Relaxed structures: I4/mmm SrO2(001) on P42/nmc Zn3P2(001)

5 cells of SrO2(001) on 1 of Zn3P2(001), with [2-10] along [100]; the film is strained by +1.2% and +1.2% in the plane and −0.4% along its normal. The learned potential PET-MAD placed the film on the substrate, for up to three pairs of terminations. DFT then relaxed up to 6 Å on each side of the interface, with the rest of the substrate held and the rest of the film rigid, and the same atoms of each slab alone.

The interface (60 O, 32 P, 30 Sr and 48 Zn atoms), relaxed in r2SCAN+rVV10:
170
Lattice="7.9961 0 0 0 7.9961 0 0 0 57.6" pbc="T T F"
Zn 3.955 2.055 6.766
Zn 3.955 5.951 6.773
P 4.019 0.007 7.41
P 3.979 4.002 7.682
Zn 2.386 0.01 9.105
Zn 5.632 7.995 9.115
Zn 2.355 3.998 9.412
Zn 5.621 3.991 9.398
P 1.954 1.931 10.292
P 6.042 1.932 10.29
P 1.967 6.073 10.282
P 6.049 6.056 10.28
Zn 3.997 2.2 11.526
Zn 0.009 5.717 11.545
Zn 4.007 5.79 11.52
Zn -0.001 2.267 11.56
Zn 1.973 7.982 11.996
Zn 6.023 7.983 11.995
P 3.998 0 13.064
P 3.998 3.998 13.078
P 0 0 13.155
P 0 3.998 13.169
Zn 2.025 3.998 14.287
Zn 5.971 3.998 14.287
Zn 3.998 1.739 14.636
Zn 3.998 6.257 14.636
Zn 0 1.738 14.737
Zn 0 6.259 14.737
P 2.03 2.03 15.943
P 5.967 2.03 15.943
P 2.03 5.967 15.943
P 5.967 5.967 15.943
Zn 1.738 0 17.15
Zn 6.259 0 17.15
Zn 1.739 3.998 17.25
Zn 6.257 3.998 17.25
Zn 3.998 2.025 17.599
Zn 3.998 5.971 17.599
P 0 0 18.732
P 3.998 0 18.717
P 0 3.998 18.823
P 3.998 3.998 18.808
Zn 0 1.973 19.94
Zn 0 6.023 19.94
Zn 2.259 0 20.289
Zn 5.737 0 20.289
Zn 2.261 3.998 20.39
Zn 5.736 3.998 20.39
P 1.969 1.969 21.596
P 6.028 1.969 21.596
P 1.969 6.028 21.596
P 6.028 6.028 21.596
Zn 3.998 2.261 22.803
Zn 3.998 5.736 22.803
Zn 0 2.259 22.904
Zn 0 5.737 22.904
Zn 1.973 0 23.252
Zn 6.023 0 23.252
P 3.998 0 24.37
P 3.991 3.999 24.367
P 7.991 3.998 24.45
P 0 0.001 24.483
Zn 2.018 3.993 25.54
Zn 5.966 3.997 25.535
Zn 4.006 1.737 25.982
Zn 7.995 1.807 26.044
Zn 7.993 6.188 26.041
Zn 3.981 6.258 25.98
P 2.059 2.063 27.26
P 5.945 2.075 27.274
P 2.045 5.931 27.276
P 5.932 5.929 27.254
Zn 1.578 0.008 28.147
Zn 6.385 7.99 28.132
Zn 1.614 3.984 28.446
Zn 6.379 4.016 28.452
P 7.964 0.007 29.881
P 0.002 4.009 30.162
Zn 7.871 1.949 30.887
Zn 0.217 6.074 30.873
O 1.164 6.378 32.747
O 7.376 1.286 32.776
O 2.527 3.14 32.805
O 5.816 4.745 32.832
O 4.15 7.966 32.806
Sr 4.939 2.368 33.545
Sr 0.197 4.008 33.539
Sr 1.791 0.754 33.572
Sr 3.399 5.527 33.551
Sr 6.449 7.133 33.602
O 7.345 1.771 34.225
O 0.817 6.369 34.221
O 2.617 3.163 34.303
O 5.687 4.762 34.327
O 4.136 7.945 34.306
O 1.728 0.747 36.083
O 4.97 2.331 36.083
O 0.167 3.967 36.081
O 3.325 5.582 36.083
O 6.589 7.178 36.084
Sr 7.356 1.562 36.824
Sr 2.556 3.158 36.813
Sr 5.758 4.75 36.819
Sr 0.963 6.355 36.837
Sr 4.153 7.959 36.829
O 1.756 0.76 37.567
O 4.955 2.359 37.567
O 0.157 3.958 37.567
O 3.356 5.557 37.567
O 6.554 7.157 37.567
O 7.354 1.559 39.376
O 2.556 3.158 39.376
O 5.754 4.758 39.376
O 0.957 6.357 39.376
O 4.155 7.956 39.376
Sr 1.757 0.76 40.125
Sr 4.955 2.359 40.125
Sr 0.158 3.959 40.125
Sr 3.356 5.558 40.125
Sr 6.554 7.157 40.125
O 7.354 1.559 40.873
O 2.556 3.158 40.873
O 5.754 4.758 40.873
O 0.957 6.357 40.873
O 4.155 7.956 40.873
O 1.756 0.76 42.682
O 4.955 2.359 42.682
O 0.157 3.958 42.682
O 3.356 5.557 42.682
O 6.554 7.157 42.682
Sr 7.354 1.56 43.431
Sr 2.556 3.159 43.431
Sr 5.755 4.758 43.431
Sr 0.957 6.357 43.431
Sr 4.155 7.957 43.431
O 1.756 0.76 44.18
O 4.955 2.359 44.18
O 0.157 3.958 44.18
O 3.356 5.557 44.18
O 6.554 7.157 44.18
O 7.354 1.559 45.988
O 2.556 3.158 45.988
O 5.754 4.758 45.988
O 0.957 6.357 45.988
O 4.155 7.956 45.988
Sr 1.746 0.76 46.728
Sr 4.944 2.359 46.728
Sr 0.147 3.958 46.728
Sr 3.345 5.558 46.728
Sr 6.543 7.157 46.728
O 7.338 1.562 47.478
O 2.541 3.161 47.478
O 5.739 4.76 47.478
O 0.941 6.359 47.478
O 4.14 7.959 47.478
O 1.751 0.755 49.297
O 4.949 2.354 49.297
O 0.152 3.954 49.297
O 3.35 5.553 49.297
O 6.549 7.152 49.297
Sr 7.345 1.551 50.007
Sr 2.547 3.15 50.007
Sr 5.746 4.75 50.007
Sr 0.948 6.349 50.007
Sr 4.147 7.948 50.007
O 1.745 0.749 50.804
O 4.944 2.348 50.804
O 0.146 3.947 50.804
O 3.344 5.546 50.804
O 6.543 7.146 50.804

The strained slab of I4/mmm SrO2(001) alone (60 O and 30 Sr atoms), relaxed in r2SCAN+rVV10:
90
Lattice="7.9961 0 0 0 7.9961 0 0 0 32" pbc="T T F"
O 7.341 1.56 6.991
O 2.543 3.158 6.991
O 5.742 4.758 6.992
O 0.944 6.357 6.991
O 4.143 7.957 6.992
Sr 1.745 0.761 7.791
Sr 4.944 2.36 7.791
Sr 0.146 3.959 7.791
Sr 3.345 5.559 7.791
Sr 6.543 7.158 7.791
O 7.343 1.563 8.492
O 2.546 3.162 8.492
O 5.743 4.761 8.492
O 0.946 6.36 8.492
O 4.144 7.959 8.492
O 1.737 0.772 10.306
O 4.936 2.37 10.306
O 0.138 3.97 10.306
O 3.336 5.569 10.306
O 6.535 7.168 10.306
Sr 7.343 1.564 11.043
Sr 2.545 3.163 11.043
Sr 5.744 4.763 11.042
Sr 0.946 6.362 11.043
Sr 4.144 7.961 11.043
O 1.753 0.76 11.79
O 4.951 2.359 11.79
O 0.154 3.958 11.79
O 3.352 5.558 11.79
O 6.551 7.157 11.79
O 7.35 1.56 13.598
O 2.553 3.159 13.598
O 5.751 4.758 13.598
O 0.953 6.357 13.598
O 4.152 7.956 13.598
Sr 1.753 0.76 14.347
Sr 4.952 2.36 14.347
Sr 0.154 3.959 14.347
Sr 3.353 5.558 14.347
Sr 6.551 7.157 14.347
O 7.35 1.56 15.096
O 2.553 3.159 15.096
O 5.751 4.758 15.096
O 0.953 6.357 15.096
O 4.152 7.956 15.096
O 1.753 0.76 16.905
O 4.951 2.359 16.905
O 0.154 3.958 16.905
O 3.352 5.558 16.905
O 6.551 7.157 16.905
Sr 7.351 1.56 17.654
Sr 2.553 3.159 17.654
Sr 5.751 4.758 17.654
Sr 0.954 6.358 17.654
Sr 4.152 7.957 17.654
O 1.753 0.76 18.402
O 4.951 2.359 18.402
O 0.154 3.958 18.402
O 3.352 5.558 18.402
O 6.551 7.157 18.402
O 7.35 1.56 20.211
O 2.553 3.159 20.211
O 5.751 4.758 20.211
O 0.953 6.357 20.211
O 4.152 7.956 20.211
Sr 1.742 0.76 20.951
Sr 4.941 2.359 20.951
Sr 0.143 3.959 20.951
Sr 3.342 5.558 20.951
Sr 6.54 7.157 20.951
O 7.335 1.562 21.7
O 2.537 3.161 21.7
O 5.736 4.76 21.7
O 0.938 6.36 21.7
O 4.136 7.959 21.7
O 1.748 0.756 23.519
O 4.946 2.355 23.519
O 0.148 3.954 23.519
O 3.347 5.553 23.519
O 6.545 7.152 23.519
Sr 7.342 1.551 24.23
Sr 2.544 3.151 24.23
Sr 5.743 4.75 24.23
Sr 0.945 6.349 24.23
Sr 4.143 7.948 24.23
O 1.742 0.749 25.026
O 4.94 2.348 25.026
O 0.142 3.947 25.026
O 3.341 5.547 25.026
O 6.539 7.146 25.026

The interface (60 O, 32 P, 30 Sr and 48 Zn atoms), relaxed in r2SCAN+rVV10:
170
Lattice="7.9961 0 0 0 7.9961 0 0 0 57.6" pbc="T T F"
P 7.993 0.004 7.008
P 7.992 4 7.143
Zn 7.965 1.978 8.138
Zn 7.981 6.024 8.139
Zn 1.621 0.005 8.782
Zn 6.363 0.002 8.789
Zn 1.565 3.997 8.986
Zn 6.416 4 8.991
P 2.014 1.952 10.037
P 5.978 1.953 10.042
P 2.012 6.046 10.031
P 5.979 6.045 10.041
Zn 0.001 2.228 11.337
Zn 3.992 2.251 11.267
Zn 3.991 5.737 11.258
Zn 0.004 5.765 11.336
Zn 1.975 7.991 11.704
Zn 6.022 7.989 11.705
P 3.998 0 12.805
P 3.998 3.998 12.82
P 0 0 12.896
P 0 3.998 12.911
Zn 2.025 3.998 14.029
Zn 5.971 3.998 14.029
Zn 3.998 1.739 14.377
Zn 3.998 6.257 14.377
Zn 0 1.738 14.478
Zn 0 6.259 14.478
P 2.03 2.03 15.685
P 5.967 2.03 15.685
P 2.03 5.967 15.685
P 5.967 5.967 15.685
Zn 1.738 0 16.891
Zn 6.259 0 16.891
Zn 1.739 3.998 16.992
Zn 6.257 3.998 16.992
Zn 3.998 2.025 17.341
Zn 3.998 5.971 17.341
P 0 0 18.473
P 3.998 0 18.459
P 3.998 3.998 18.55
P 0 3.998 18.564
Zn 0 1.973 19.682
Zn 0 6.023 19.682
Zn 2.259 0 20.031
Zn 5.737 0 20.031
Zn 2.261 3.998 20.131
Zn 5.736 3.998 20.131
P 1.969 1.969 21.338
P 6.028 1.969 21.338
P 1.969 6.028 21.338
P 6.028 6.028 21.338
Zn 3.998 2.261 22.544
Zn 3.998 5.736 22.544
Zn 0 2.259 22.645
Zn 0 5.737 22.645
Zn 1.973 0 22.994
Zn 6.023 0 22.994
P 3.998 0 24.112
P 4.002 3.998 24.122
P 0.006 3.997 24.179
P 0 7.994 24.212
Zn 2.016 4.005 25.281
Zn 5.99 4.002 25.276
Zn 4 1.777 25.715
Zn 3.999 6.222 25.718
Zn 0.016 1.766 25.779
Zn 7.988 6.231 25.786
P 1.988 2.062 27.013
P 6.027 2.065 26.99
P 1.975 5.934 26.998
P 6.013 5.921 27.014
Zn 5.583 0.005 27.878
Zn 2.448 7.988 27.895
Zn 2.419 4.01 28.184
Zn 5.578 3.977 28.191
P 4.033 7.987 29.652
P 3.994 3.98 29.933
Zn 3.767 1.917 30.644
Zn 4.111 6.042 30.652
O 2.807 1.622 32.511
O 4.598 6.705 32.543
O 7.825 0.023 32.571
O 6.157 3.244 32.599
O 1.449 4.85 32.57
Sr 0.576 2.463 33.317
Sr 3.779 3.98 33.307
Sr 7.033 5.62 33.309
Sr 2.187 7.235 33.336
Sr 5.529 0.855 33.367
O 3.166 1.613 33.982
O 4.628 6.217 33.991
O 7.839 0.044 34.071
O 6.285 3.228 34.094
O 1.36 4.825 34.068
O 5.382 0.814 35.849
O 0.651 2.41 35.847
O 3.807 4.024 35.846
O 7.001 5.661 35.848
O 2.247 7.245 35.848
Sr 7.82 0.03 36.594
Sr 3.014 1.634 36.602
Sr 6.214 3.24 36.584
Sr 1.42 4.831 36.578
Sr 4.616 6.427 36.588
O 5.42 0.83 37.332
O 0.622 2.43 37.332
O 3.821 4.029 37.332
O 7.019 5.628 37.332
O 2.222 7.227 37.332
O 7.819 0.031 39.14
O 3.021 1.63 39.14
O 6.22 3.229 39.14
O 1.422 4.828 39.14
O 4.621 6.428 39.14
Sr 5.421 0.831 39.889
Sr 0.623 2.43 39.889
Sr 3.821 4.029 39.889
Sr 7.02 5.628 39.889
Sr 2.222 7.228 39.889
O 7.819 0.031 40.638
O 3.021 1.63 40.638
O 6.22 3.229 40.638
O 1.422 4.828 40.638
O 4.621 6.428 40.638
O 5.42 0.83 42.447
O 0.623 2.43 42.447
O 3.821 4.029 42.447
O 7.019 5.628 42.447
O 2.222 7.227 42.447
Sr 7.819 0.031 43.196
Sr 3.022 1.63 43.196
Sr 6.22 3.23 43.196
Sr 1.423 4.829 43.196
Sr 4.621 6.428 43.196
O 5.42 0.83 43.944
O 0.622 2.43 43.944
O 3.821 4.029 43.944
O 7.019 5.628 43.944
O 2.222 7.227 43.944
O 7.819 0.031 45.753
O 3.021 1.63 45.753
O 6.22 3.229 45.753
O 1.422 4.828 45.753
O 4.621 6.428 45.753
Sr 5.41 0.831 46.493
Sr 0.612 2.43 46.493
Sr 3.81 4.029 46.493
Sr 7.009 5.628 46.493
Sr 2.211 7.227 46.493
O 7.804 0.033 47.242
O 3.006 1.632 47.242
O 6.204 3.232 47.242
O 1.407 4.831 47.242
O 4.605 6.43 47.242
O 5.415 0.826 49.061
O 0.617 2.425 49.061
O 3.816 4.024 49.061
O 7.014 5.623 49.061
O 2.216 7.223 49.061
Sr 7.811 0.022 49.772
Sr 3.013 1.622 49.772
Sr 6.211 3.221 49.772
Sr 1.414 4.82 49.772
Sr 4.612 6.419 49.772
O 5.409 0.819 50.568
O 0.611 2.419 50.568
O 3.81 4.018 50.568
O 7.008 5.617 50.568
O 2.211 7.216 50.568
